Relaxed point defects in KGaP2 (P212121)

Each is one defect in a periodic cell, named by the atoms that it adds and removes. Nearby atoms may have rearranged, and its site needn't be the most stable one. Unless it was free, the lattice is the bulk crystal's, which may come from another functional.

P in place of one K atom (Ga16K15P33, charge -1, atomic moments summing to 0.5 μB), relaxed in r2SCAN:
64
Lattice="10.4947 0 0 5.2473 -10.4829 0 0 0 -14.5615" pbc="T T T"
Ga 11.2 -7.868 -14.535
Ga 3.352 -5.27 -14.543
Ga 3.284 -0.019 -14.507
P 14.658 -8.702 -13.535
P 9.352 -8.65 -13.25
P 7.785 -7.095 -13.297
P 4.095 -3.394 -13.275
P 9.341 -3.407 -13.297
P 7.781 -1.851 -13.306
P 13.085 -7.13 -13.25
P 2.497 -1.856 -13.234
P 5.185 -9.575 -11.942
K 12.006 -9.745 -11.558
K 11.891 -4.564 -11.595
K 6.636 -4.496 -11.565
K 9.316 -1.746 -10.357
K 8.961 -7.298 -10.269
K 3.717 -1.657 -10.328
K 3.998 -7.229 -10.135
P 11.68 -6.024 -8.584
P 2.742 -4.446 -8.577
P 8.028 -4.441 -8.58
P 7.973 -9.714 -8.482
P 13.205 -9.723 -8.515
P 6.469 -5.994 -8.534
P 1.189 -0.784 -8.45
P 6.402 -0.789 -8.529
Ga 12.444 -7.865 -7.257
Ga 4.592 -5.206 -7.265
Ga 9.845 -5.228 -7.261
Ga 7.224 -2.633 -7.265
Ga 9.81 -10.475 -7.196
Ga 15.061 -10.464 -7.218
Ga 7.206 -7.864 -7.23
Ga 1.982 -2.637 -7.217
P 3.793 -7.048 -5.968
P 5.348 -8.602 -5.939
P 10.625 -8.621 -5.926
P 9.062 -7.067 -5.939
P 5.405 -3.411 -5.938
P 10.623 -3.407 -5.934
P 3.838 -1.873 -5.906
P 9.056 -1.855 -5.932
K 1.281 -0.686 -4.396
K 6.506 -5.96 -4.324
K 11.758 -5.949 -4.301
K 6.506 -0.734 -4.302
K 9.278 -8.564 -2.951
K 14.486 -8.568 -2.975
K 9.276 -3.373 -2.974
K 4.002 -3.335 -2.956
P 6.756 -9.744 -1.391
P 5.178 -6.01 -1.351
P 10.443 -0.811 -1.399
P 11.929 -9.72 -1.334
P 10.438 -6.035 -1.301
P 6.725 -4.455 -1.331
P 11.986 -4.481 -1.287
P 5.121 -0.784 -1.305
Ga 6.062 -7.862 -0.13
Ga 8.556 -0.112 -0.138
Ga 8.577 -5.266 -0.019
Ga 5.932 -2.619 -0.026
Ga 11.2 -2.608 -0.013

P in place of one K atom (Ga16K15P33, charge +3, atomic moments summing to 0.5 μB), loosely relaxed in r2SCAN:
64
Lattice="10.4947 0 0 5.2473 -10.4829 0 0 0 -14.5615" pbc="T T T"
Ga 8.47 -10.402 -14.498
Ga 8.45 -5.256 -14.541
Ga 11.009 -2.634 -14.538
P 14.447 -8.632 -13.576
P 12.967 -7.148 -13.382
P 3.976 -3.36 -13.371
P 2.469 -1.878 -13.381
P 9.212 -8.605 -13.177
P 7.655 -7.06 -13.206
P 9.22 -3.415 -13.231
P 7.675 -1.845 -13.231
K 11.813 -4.655 -11.652
K 11.801 -9.728 -11.621
K 6.581 -4.473 -11.592
K 4.626 -7.674 -10.522
K 9.288 -1.773 -10.382
K 9.064 -7.156 -10.262
K 4.073 -2.023 -10.279
P 7.006 -10.259 -10.217
P 13.272 -9.647 -8.651
P 2.781 -4.502 -8.712
P 6.529 -0.766 -8.663
P 11.693 -6.021 -8.645
P 6.48 -5.913 -8.613
P 8.06 -4.386 -8.63
P 7.957 -9.661 -8.374
P 1.2 -0.712 -8.341
Ga 10.02 -10.48 -7.32
Ga 12.48 -7.823 -7.344
Ga 4.603 -5.185 -7.328
Ga 9.882 -5.184 -7.322
Ga 2.044 -2.777 -7.324
Ga 7.269 -2.598 -7.309
Ga 14.956 -10.386 -7.208
Ga 7.19 -7.669 -7.246
P 3.841 -1.809 -6.106
P 5.377 -8.556 -6.009
P 10.65 -8.613 -6.036
P 3.824 -7.028 -6.023
P 9.1 -7.038 -6.017
P 10.675 -3.356 -6
P 5.393 -3.344 -6.03
P 9.087 -1.812 -5.971
K 11.741 -5.963 -4.286
K 6.509 -5.906 -4.28
K 1.279 -0.693 -4.285
K 6.49 -0.737 -4.256
K 9.175 -8.571 -3.04
K 14.416 -8.574 -2.976
K 9.201 -3.352 -3.015
K 3.902 -3.328 -3.026
P 6.635 -9.7 -1.299
P 11.823 -9.706 -1.312
P 5.082 -5.991 -1.313
P 10.284 -6.024 -1.31
P 6.631 -4.424 -1.316
P 5.008 -0.758 -1.298
P 10.324 -0.803 -1.316
P 11.85 -4.47 -1.246
Ga 8.421 -0.119 -0.077
Ga 10.991 -7.874 0.001
Ga 5.938 -7.82 -0.032
Ga 3.236 -5.262 -0.028
Ga 5.888 -2.567 -0.034

P in place of one Ga atom (Ga15K16P33, charge +2), relaxed in r2SCAN:
64
Lattice="10.4947 0 0 5.2473 -10.4829 0 0 0 -14.5615" pbc="T T T"
Ga 5.886 -2.611 -14.559
Ga 3.269 -5.242 -14.485
Ga 3.307 -0.018 -14.475
P 14.644 -8.607 -13.372
P 7.634 -7.107 -13.367
P 9.262 -8.569 -13.264
P 9.296 -3.404 -13.313
P 7.756 -1.83 -13.295
P 13.023 -7.139 -13.243
P 4.064 -3.388 -13.229
P 2.486 -1.843 -13.21
K 6.606 -9.776 -11.472
K 11.76 -9.8 -11.516
K 6.612 -4.472 -11.512
K 11.831 -4.516 -11.514
K 3.903 -7.131 -10.189
K 9.146 -7.149 -10.159
K 3.899 -1.937 -10.156
K 9.159 -1.917 -10.211
P 8.021 -9.712 -8.588
P 13.272 -9.704 -8.618
P 6.47 -6.016 -8.591
P 11.709 -6.02 -8.578
P 2.764 -4.467 -8.593
P 8.027 -4.462 -8.594
P 1.217 -0.783 -8.569
P 6.473 -0.779 -8.588
Ga 9.869 -10.463 -7.288
Ga 15.102 -10.457 -7.288
Ga 7.24 -7.871 -7.297
Ga 12.488 -7.876 -7.3
Ga 4.613 -5.216 -7.294
Ga 9.86 -5.216 -7.274
Ga 1.988 -2.64 -7.284
Ga 7.237 -2.632 -7.292
P 5.405 -8.621 -5.993
P 10.654 -8.628 -5.99
P 3.841 -7.07 -6.003
P 9.086 -7.08 -5.996
P 5.404 -3.392 -5.988
P 10.644 -3.38 -5.972
P 3.843 -1.838 -6.005
P 9.078 -1.827 -5.989
K 6.518 -5.959 -4.393
K 11.759 -5.944 -4.398
K 1.281 -0.693 -4.429
K 6.484 -0.724 -4.383
K 9.23 -8.566 -3.064
K 14.388 -8.631 -3.132
K 3.939 -3.322 -3.092
K 9.224 -3.324 -3.046
P 11.888 -9.711 -1.318
P 10.405 -6.007 -1.338
P 6.625 -4.507 -1.318
P 11.969 -4.465 -1.296
P 5.077 -0.775 -1.306
P 10.43 -0.723 -1.325
P 6.652 -9.588 -1.209
P 5.153 -6.123 -1.227
Ga 8.541 -5.229 -0.076
Ga 8.518 -0.032 -0.077
P 5.894 -7.857 -0.016
Ga 11.157 -7.841 -0.036
Ga 11.184 -2.603 -0.001

P in place of one Ga atom (Ga15K16P33, charge -2), loosely relaxed in r2SCAN:
64
Lattice="10.4947 0 0 5.2473 -10.4829 0 0 0 -14.5615" pbc="T T T"
Ga 11.181 -7.762 -14.523
Ga 11.206 -2.651 -14.456
Ga 6.03 -2.497 -14.515
Ga 13.951 -10.355 -14.381
Ga 3.401 -5.275 -14.425
P 7.557 -7.057 -13.659
P 9.179 -8.547 -13.434
P 4.159 -3.338 -13.208
P 7.865 -1.832 -13.181
P 12.962 -7.044 -13.125
P 9.351 -3.465 -13.131
P 2.57 -1.82 -13.132
P 14.271 -8.734 -12.743
K 6.567 -9.668 -11.847
K 11.564 -9.908 -11.674
K 6.603 -4.612 -11.712
K 11.937 -4.47 -11.591
K 9.078 -7.046 -10.474
K 9.089 -1.815 -10.268
K 3.852 -1.955 -10.191
K 3.802 -7.195 -10.135
P 7.962 -9.692 -8.621
P 13.146 -9.713 -8.551
P 11.614 -6.062 -8.573
P 6.399 -6.023 -8.614
P 2.68 -4.508 -8.59
P 7.95 -4.469 -8.624
P 1.153 -0.766 -8.603
P 6.371 -0.794 -8.56
Ga 9.778 -10.471 -7.26
Ga 15.015 -10.468 -7.303
Ga 7.169 -7.866 -7.304
Ga 9.765 -5.264 -7.292
Ga 4.543 -5.249 -7.279
Ga 1.917 -2.653 -7.326
Ga 7.159 -2.655 -7.297
Ga 12.384 -7.892 -7.232
P 5.326 -8.63 -6.004
P 3.768 -7.091 -5.975
P 8.988 -7.082 -5.957
P 5.34 -3.423 -5.977
P 10.575 -3.431 -6.029
P 3.778 -1.884 -6.021
P 9.01 -1.872 -6.018
P 10.543 -8.645 -5.921
K 1.203 -0.746 -4.668
K 11.81 -6 -4.211
K 6.47 -5.935 -4.203
K 6.529 -0.7 -4.207
K 9.401 -3.363 -2.99
K 14.81 -8.717 -2.787
K 9.105 -8.492 -2.773
K 3.858 -2.979 -2.786
P 1.832 -0.23 -1.846
P 6.775 -4.202 -1.389
P 10.447 -5.958 -1.308
P 5.257 -5.833 -1.278
P 12.102 -9.58 -1.204
P 12.044 -4.454 -1.213
P 10.371 -0.933 -1.225
P 5.321 -0.651 -1.23
P 6.435 -7.586 -0.916
Ga 8.569 -5.134 -0.076
Ga 3.317 -0.086 -0.068

P in place of one Ga atom (Ga15K16P33, charge +1, atomic moments summing to 0.5 μB), relaxed in r2SCAN:
64
Lattice="10.4947 0 0 5.2473 -10.4829 0 0 0 -14.5615" pbc="T T T"
Ga 5.893 -2.636 -14.559
Ga 3.295 -0.015 -14.551
Ga 3.248 -5.286 -14.453
P 5.972 -7.975 -14.448
P 7.733 -7.085 -13.373
P 9.279 -8.627 -13.271
P 14.541 -8.535 -13.309
P 9.322 -3.399 -13.332
P 7.763 -1.848 -13.303
P 12.845 -7.083 -13.182
P 4.057 -3.394 -13.233
P 2.496 -1.831 -13.244
K 11.801 -9.801 -11.562
K 6.633 -4.518 -11.59
K 6.577 -9.749 -11.533
K 11.823 -4.448 -11.502
K 9.136 -1.895 -10.255
K 3.872 -7.107 -10.243
K 9.162 -7.143 -10.238
K 3.901 -1.922 -10.206
P 8.013 -9.71 -8.606
P 13.263 -9.696 -8.612
P 6.462 -6.015 -8.608
P 11.704 -6.012 -8.571
P 2.763 -4.46 -8.58
P 8.019 -4.458 -8.613
P 1.211 -0.785 -8.581
P 6.464 -0.774 -8.591
Ga 9.855 -10.462 -7.292
Ga 15.098 -10.458 -7.292
Ga 7.231 -7.869 -7.31
Ga 12.482 -7.869 -7.295
Ga 4.615 -5.22 -7.29
Ga 9.849 -5.212 -7.283
Ga 1.981 -2.633 -7.278
Ga 7.235 -2.63 -7.299
P 5.401 -8.625 -5.995
P 10.641 -8.624 -5.996
P 3.839 -7.072 -5.994
P 9.072 -7.076 -6.005
P 5.41 -3.395 -5.984
P 10.629 -3.378 -5.972
P 3.843 -1.841 -5.997
P 9.069 -1.823 -5.99
K 11.759 -5.932 -4.403
K 1.274 -0.707 -4.394
K 6.492 -0.702 -4.364
K 6.509 -5.998 -4.312
K 14.42 -8.61 -3.064
K 9.264 -8.564 -3.046
K 3.994 -3.337 -3.04
K 9.206 -3.296 -2.99
P 10.409 -6 -1.396
P 11.907 -9.702 -1.305
P 6.686 -9.605 -1.34
P 6.619 -4.561 -1.281
P 11.986 -4.468 -1.323
P 5.118 -0.789 -1.317
P 10.416 -0.707 -1.309
P 5.178 -6.211 -1.098
Ga 8.583 -5.241 -0.078
Ga 13.787 -10.461 -0.012
Ga 11.112 -7.833 -0.036
Ga 11.2 -2.595 -0.029

P in place of one Ga atom (Ga15K16P33, charge -1, atomic moments summing to 0.5 μB), loosely relaxed in r2SCAN:
64
Lattice="10.4947 0 0 5.2473 -10.4829 0 0 0 -14.5615" pbc="T T T"
Ga 3.249 -5.232 -14.479
Ga 5.892 -2.597 -14.495
Ga 11.124 -2.588 -14.519
Ga 3.345 -0.068 -14.491
Ga 13.747 -10.403 -14.401
P 7.601 -7.212 -13.608
P 9.268 -8.59 -13.295
P 12.88 -7.055 -13.211
P 4.035 -3.384 -13.17
P 9.277 -3.44 -13.224
P 7.726 -1.877 -13.18
P 2.473 -1.839 -13.172
P 14.436 -8.599 -13.127
K 6.513 -9.701 -11.702
K 6.574 -4.676 -11.713
K 11.816 -9.747 -11.596
K 11.854 -4.487 -11.564
K 3.826 -7.148 -10.273
K 9.128 -7.125 -10.323
K 9.116 -1.879 -10.264
K 3.902 -1.898 -10.234
P 7.994 -9.706 -8.608
P 13.25 -9.706 -8.573
P 6.431 -6.042 -8.593
P 11.695 -6.03 -8.572
P 2.752 -4.472 -8.571
P 7.985 -4.482 -8.621
P 1.193 -0.78 -8.582
P 6.445 -0.771 -8.576
Ga 9.835 -10.469 -7.28
Ga 15.087 -10.472 -7.261
Ga 7.208 -7.888 -7.28
Ga 12.478 -7.876 -7.269
Ga 4.592 -5.243 -7.256
Ga 9.831 -5.236 -7.293
Ga 1.967 -2.632 -7.279
Ga 7.208 -2.642 -7.306
P 10.631 -8.636 -5.994
P 9.061 -7.086 -5.998
P 5.394 -3.404 -5.968
P 10.617 -3.407 -5.983
P 9.05 -1.858 -5.993
P 3.823 -1.847 -5.981
P 5.384 -8.65 -5.938
P 3.823 -7.094 -5.949
K 11.767 -5.947 -4.292
K 1.209 -0.782 -4.304
K 6.524 -0.721 -4.269
K 6.538 -6.017 -4.18
K 9.348 -8.622 -3.026
K 3.964 -3.292 -2.958
K 9.216 -3.293 -2.936
K 14.542 -8.507 -2.739
P 6.866 -9.888 -1.423
P 10.374 -5.972 -1.372
P 11.938 -9.703 -1.277
P 5.043 -5.875 -1.323
P 6.638 -4.372 -1.3
P 11.913 -4.402 -1.284
P 5.156 -0.784 -1.269
P 10.298 -0.75 -1.194
P 6.909 -7.759 -1.12
Ga 8.522 -5.236 -0.056
Ga 11.127 -7.812 -0.03

One interstitial K atom (Ga32K33P64, charge +1), relaxed in r2SCAN:
129
Lattice="10.4947 10.4829 0 10.4947 -10.4829 0 0 10.4829 -14.5615" pbc="T T T"
Ga 13.779 10.455 -14.551
Ga 13.766 15.707 -14.557
Ga 3.275 10.49 -14.508
Ga 5.893 13.139 -14.526
P 9.295 1.836 -13.283
P 7.733 3.385 -13.275
P 12.922 3.407 -13.305
P 4.044 7.088 -13.261
P 9.304 7.051 -13.319
P 14.562 7.057 -13.251
P 7.765 8.591 -13.311
P 18.253 8.658 -13.282
P 9.306 12.328 -13.261
P 14.543 12.321 -13.262
P 9.323 17.593 -13.301
P 2.482 8.641 -13.235
P 12.993 8.607 -13.245
P 4.032 12.376 -13.185
P 7.746 13.89 -13.22
P 12.984 13.876 -13.244
K 6.694 11.039 -11.866
K 6.603 5.947 -11.611
K 11.669 6.004 -11.573
K 17.384 6.129 -11.576
K 11.868 11.196 -11.607
K 17.104 11.211 -11.593
K 11.847 16.44 -11.582
K 11.867 0.792 -11.522
K 14.6 4.56 -11.03
K 9.115 3.321 -10.26
K 9.117 8.58 -10.277
K 14.365 8.638 -10.256
K 19.64 8.648 -10.287
K 14.378 13.82 -10.258
K 3.834 8.527 -10.237
K 9.184 13.789 -10.239
K 15.571 2.008 -9.57
P 8.006 0.76 -8.577
P 6.441 4.447 -8.593
P 11.703 4.45 -8.623
P 16.978 4.521 -8.575
P 2.756 5.997 -8.563
P 8 6.003 -8.612
P 13.235 6.032 -8.583
P 18.545 6.05 -8.566
P 6.402 9.69 -8.592
P 11.683 9.706 -8.596
P 16.939 9.691 -8.578
P 7.965 11.247 -8.624
P 13.25 11.255 -8.594
P 11.692 14.933 -8.561
P 11.627 -0.86 -8.518
P 13.164 0.674 -8.515
Ga 7.218 2.601 -7.284
Ga 12.44 2.597 -7.311
Ga 17.753 2.622 -7.258
Ga 4.602 5.228 -7.274
Ga 9.847 5.249 -7.308
Ga 15.081 5.263 -7.294
Ga 20.354 5.252 -7.256
Ga 7.206 7.823 -7.298
Ga 12.451 7.862 -7.281
Ga 17.709 7.856 -7.258
Ga 9.831 10.495 -7.305
Ga 15.088 10.489 -7.283
Ga 12.472 13.078 -7.278
Ga 12.441 -2.69 -7.234
Ga 15.034 -0.073 -7.203
Ga 9.807 -0.006 -7.231
P 5.388 1.831 -5.974
P 15.871 1.835 -6.017
P 10.62 1.851 -5.971
P 3.826 3.38 -5.977
P 9.067 3.407 -5.995
P 14.31 3.385 -6.033
P 19.574 3.392 -5.969
P 5.397 7.051 -5.962
P 10.611 7.09 -5.992
P 15.86 7.082 -5.971
P 9.05 8.643 -6.014
P 14.307 8.641 -5.985
P 10.624 12.31 -5.986
P 10.604 -3.416 -5.914
P 9.047 -1.858 -5.925
P 14.304 -1.911 -5.927
K 11.775 -5.977 -4.31
K 6.492 -0.725 -4.274
K 11.754 -0.725 -4.298
K 17.005 -0.739 -4.296
K 6.519 4.492 -4.29
K 11.763 4.529 -4.318
K 16.992 4.518 -4.302
K 11.757 9.757 -4.316
K 14.491 -3.362 -2.96
K 3.993 1.894 -2.982
K 9.234 1.898 -2.977
K 14.474 1.891 -2.996
K 19.724 1.884 -2.991
K 9.229 7.142 -2.984
K 14.472 7.163 -2.962
K 9.213 -3.338 -2.945
P 10.354 -6.021 -1.351
P 6.656 -4.473 -1.314
P 11.922 -4.471 -1.331
P 10.381 -0.775 -1.314
P 15.607 -0.788 -1.306
P 5.105 -0.747 -1.269
P 1.451 0.781 -1.305
P 6.67 0.799 -1.254
P 11.937 0.78 -1.287
P 17.161 0.773 -1.318
P 5.118 4.459 -1.301
P 10.364 4.467 -1.309
P 15.59 4.457 -1.314
P 6.677 6.011 -1.29
P 11.927 6.019 -1.305
P 10.378 9.718 -1.332
Ga 11.117 -7.86 -0.049
Ga 8.515 -5.281 -0.037
Ga 13.758 -5.256 -0.027
Ga 5.888 -2.619 -0.016
Ga 11.167 -2.621 -0.023
Ga 16.41 -2.611 -0.001
Ga 8.551 -0.019 -0.018
Ga 19.026 -0.006 -0.032
Ga 11.157 2.639 -0.001
Ga 16.385 2.623 -0.014
Ga 8.535 5.231 0.001
Ga 11.168 7.892 -0.028

One K vacancy (Ga32K31P64, charge -1), relaxed in r2SCAN:
127
Lattice="10.4947 10.4829 0 10.4947 -10.4829 0 0 10.4829 -14.5615" pbc="T T T"
Ga 11.14 2.602 -14.529
Ga 3.235 10.47 -14.532
P 9.295 1.803 -13.255
P 7.739 3.372 -13.258
P 12.973 3.392 -13.256
P 4.023 7.087 -13.281
P 9.286 7.076 -13.275
P 14.535 7.072 -13.286
P 2.445 8.634 -13.259
P 7.721 8.624 -13.263
P 12.976 8.626 -13.268
P 18.214 8.63 -13.294
P 4.036 12.32 -13.269
P 9.285 12.319 -13.282
P 14.536 12.318 -13.276
P 7.724 13.873 -13.274
P 12.976 13.874 -13.267
P 9.283 17.562 -13.304
K 6.597 5.948 -11.591
K 11.851 5.955 -11.583
K 17.108 5.976 -11.6
K 6.602 11.207 -11.604
K 11.856 11.202 -11.603
K 17.112 11.219 -11.581
K 11.853 16.463 -11.598
K 9.313 -1.677 -10.444
K 3.752 8.778 -10.358
K 9.353 3.161 -10.298
K 14.279 3.239 -10.283
K 9.135 8.582 -10.276
K 14.405 8.578 -10.277
K 9.146 13.832 -10.277
K 14.391 13.839 -10.277
P 8.028 0.76 -8.571
P 6.479 4.438 -8.601
P 16.958 4.467 -8.612
P 2.787 6.037 -8.603
P 8.04 5.992 -8.615
P 13.277 6.011 -8.589
P 18.527 6.032 -8.632
P 6.442 9.694 -8.591
P 11.712 9.699 -8.596
P 16.965 9.692 -8.586
P 8.007 11.25 -8.612
P 13.273 11.254 -8.606
P 11.719 14.959 -8.599
P 11.71 -0.785 -8.497
P 13.258 0.77 -8.527
P 11.722 4.458 -8.549
Ga 15.102 0.003 -7.252
Ga 7.245 2.599 -7.286
Ga 17.73 2.611 -7.307
Ga 9.861 5.248 -7.28
Ga 4.626 5.253 -7.305
Ga 15.12 5.252 -7.288
Ga 20.354 5.264 -7.304
Ga 7.239 7.832 -7.313
Ga 12.486 7.846 -7.29
Ga 17.747 7.842 -7.297
Ga 9.853 10.494 -7.303
Ga 15.112 10.493 -7.29
Ga 12.49 13.097 -7.304
Ga 12.493 -2.644 -7.246
Ga 9.853 0.004 -7.237
Ga 12.481 2.601 -7.242
P 10.638 -3.415 -5.957
P 9.077 -1.861 -5.955
P 14.36 -1.871 -5.955
P 5.4 1.843 -5.978
P 15.91 1.852 -5.972
P 3.843 3.4 -6.002
P 9.07 3.413 -5.967
P 14.35 3.407 -5.974
P 19.583 3.403 -6.014
P 5.427 7.063 -5.974
P 10.645 7.091 -5.981
P 15.904 7.087 -5.982
P 9.083 8.639 -6.009
P 14.34 8.636 -5.993
P 10.645 12.331 -6.005
P 10.626 1.858 -5.942
K 11.764 -5.986 -4.301
K 6.514 -0.735 -4.295
K 11.772 -0.73 -4.321
K 17.026 -0.73 -4.312
K 6.511 4.498 -4.304
K 11.772 4.526 -4.318
K 17.029 4.519 -4.307
K 11.773 9.765 -4.325
K 9.233 -3.363 -2.967
K 14.475 -3.361 -2.983
K 3.981 1.887 -2.978
K 9.217 1.894 -2.973
K 14.479 1.897 -2.989
K 19.727 1.897 -2.99
K 9.226 7.135 -2.995
K 14.481 7.137 -2.982
P 10.356 -6.036 -1.299
P 6.665 -4.468 -1.302
P 11.909 -4.474 -1.306
P 5.088 -0.773 -1.299
P 10.35 -0.78 -1.32
P 15.59 -0.775 -1.33
P 1.414 0.78 -1.316
P 6.657 0.775 -1.304
P 11.91 0.775 -1.313
P 17.152 0.778 -1.315
P 5.104 4.462 -1.332
P 10.351 4.456 -1.328
P 15.601 4.46 -1.32
P 6.662 6.016 -1.323
P 11.911 6.009 -1.319
P 10.349 9.708 -1.346
Ga 8.514 -5.274 -0.002
Ga 13.758 -5.281 -0.01
Ga 5.876 -2.614 -0.01
Ga 11.136 -2.617 -0.013
Ga 16.378 -2.613 -0.029
Ga 8.505 -0.026 -0.009
Ga 13.756 -0.019 -0.012
Ga 19.013 -0.015 -0.023
Ga 5.868 2.63 -0.009
Ga 11.138 2.628 -0.013
Ga 16.392 2.633 -0.008
Ga 8.509 5.221 -0.022
Ga 13.765 5.228 -0.012
Ga 11.137 7.879 -0.034
